Relaxed structures: Sc3VRu4

In Sc3VRu4, every Ru atom was replaced by Fe, Co or Ir. Each began in the structure of Sc3VRu4, and the atoms and the lattice relaxed within its symmetry.

Sc3VFe4 (R-3m), spin-polarized, relaxed in PBEsol (GPAW):
{"group": "R-3m", "cell": {"a": 4.257, "c": 20.809}, "sites": [["Fe", "6c", 0, 0, 0.1304], ["Fe", "6c", 0, 0, 0.3824], ["Sc", "3a", 0, 0, 0], ["Sc", "6c", 0, 0, 0.2496], ["V", "3b", 0, 0, 0.5]]}

Sc3VCo4 (R-3m), spin-polarized, relaxed in PBEsol (GPAW):
{"group": "R-3m", "cell": {"a": 4.272, "c": 21.031}, "sites": [["Co", "6c", 0, 0, 0.1308], ["Co", "6c", 0, 0, 0.3831], ["Sc", "3a", 0, 0, 0], ["Sc", "6c", 0, 0, 0.2493], ["V", "3b", 0, 0, 0.5]]}

Sc3VIr4 (R-3m), spin-polarized, unstable to distortion according to a learned potential, relaxed in PBEsol (GPAW):
{"group": "R-3m", "cell": {"a": 4.451, "c": 21.841}, "sites": [["Ir", "6c", 0, 0, 0.1285], ["Ir", "6c", 0, 0, 0.3784], ["Sc", "3a", 0, 0, 0], ["Sc", "6c", 0, 0, 0.2494], ["V", "3b", 0, 0, 0.5]]}

Sc3VCo4 (R-3m), held on the lattice of Sc3VRu4, spin-polarized, relaxed in r2SCAN (VASP) (doubtful):
{"group": "R-3m", "cell": {"a": 4.444, "c": 21.784}, "sites": [["Co", "6c", 0, 0, 0.1299], ["Co", "6c", 0, 0, 0.3825], ["Sc", "3a", 0, 0, 0], ["Sc", "6c", 0, 0, 0.2492], ["V", "3b", 0, 0, 0.5]]}

Sc3VCo4 (R-3m), held on the lattice of Sc3VRu4, spin-polarized, relaxed in PBEsol (GPAW):
{"group": "R-3m", "cell": {"a": 4.408, "c": 21.578}, "sites": [["Co", "6c", 0, 0, 0.1311], ["Co", "6c", 0, 0, 0.3854], ["Sc", "3a", 0, 0, 0], ["Sc", "6c", 0, 0, 0.2484], ["V", "3b", 0, 0, 0.5]]}
